Relaxed crystal structures

TiTaCN (P4/mmm), relaxed in r2SCAN:
{"group": "P4/mmm", "cell": {"a": 3.094, "c": 4.335}, "sites": [["Ti", "1a", 0, 0, 0], ["N", "1c", 0.5, 0.5, 0], ["Ta", "1d", 0.5, 0.5, 0.5], ["C", "1b", 0, 0, 0.5]]}

Ti2TaCN2 (I4/mmm), relaxed in r2SCAN:
{"group": "I4/mmm", "cell": {"a": 3.066, "c": 12.896}, "sites": [["Ta", "2a", 0, 0, 0], ["C", "2b", 0, 0, 0.5], ["N", "4e", 0, 0, 0.1693], ["Ti", "4e", 0, 0, 0.3327]]}

Ti2TaCN2 (P4/nmm), relaxed in r2SCAN:
{"group": "P4/nmm", "origin": 2, "cell": {"a": 3.067, "c": 12.891}, "sites": [["Ta", "2c", 0.25, 0.25, 0.0856], ["N", "2c", 0.25, 0.25, 0.2562], ["Ti", "2c", 0.25, 0.25, 0.42], ["N", "2c", 0.25, 0.25, 0.5819], ["Ti", "2c", 0.25, 0.25, 0.7435], ["C", "2c", 0.25, 0.25, 0.9113]]}

Ti3W3C2N4 (P63/mmc), relaxed in r2SCAN:
{"group": "P6_3/mmc", "cell": {"a": 2.936, "c": 31.739}, "sites": [["Ti", "2a", 0, 0, 0], ["N", "4f", "1/3", "2/3", 0.0394], ["Ti", "4f", "1/3", "2/3", 0.5764], ["N", "4e", 0, 0, 0.1198], ["W", "4f", "1/3", "2/3", 0.1616], ["C", "4e", 0, 0, 0.2054], ["W", "2c", "1/3", "2/3", 0.25]]}

Ti5TaC2N4 (Cmmm), relaxed in r2SCAN:
{"group": "Cmmm", "cell": {"a": 4.296, "b": 12.876, "c": 4.294}, "sites": [["Ta", "2a", 0, 0, 0], ["Ti", "2c", 0.5, 0, 0.5], ["C", "2b", 0.5, 0, 0], ["C", "2d", 0, 0, 0.5], ["N", "4i", 0, 0.1694, 0], ["N", "4j", 0, 0.3319, 0.5], ["Ti", "4i", 0, 0.3343, 0], ["Ti", "4j", 0, 0.1661, 0.5]]}

Ti2TaCN2 (Pmmn), relaxed in r2SCAN:
{"group": "Pmmn", "origin": 2, "cell": {"a": 3.054, "b": 4.326, "c": 9.158}, "sites": [["Ta", "2a", 0.25, 0.25, 0.0822], ["Ti", "2a", 0.25, 0.25, 0.4222], ["Ti", "2a", 0.25, 0.25, 0.746], ["C", "2b", 0.25, 0.75, 0.0896], ["N", "2b", 0.25, 0.75, 0.4191], ["N", "2b", 0.25, 0.75, 0.7429]]}

Ti2TaCN2 (P63/mmc), relaxed in r2SCAN:
{"group": "P6_3/mmc", "cell": {"a": 3, "c": 15.472}, "sites": [["C", "2a", 0, 0, 0], ["Ti", "4f", "1/3", "2/3", 0.5788], ["N", "4f", "1/3", "2/3", 0.1633], ["Ta", "2b", 0, 0, 0.25]]}
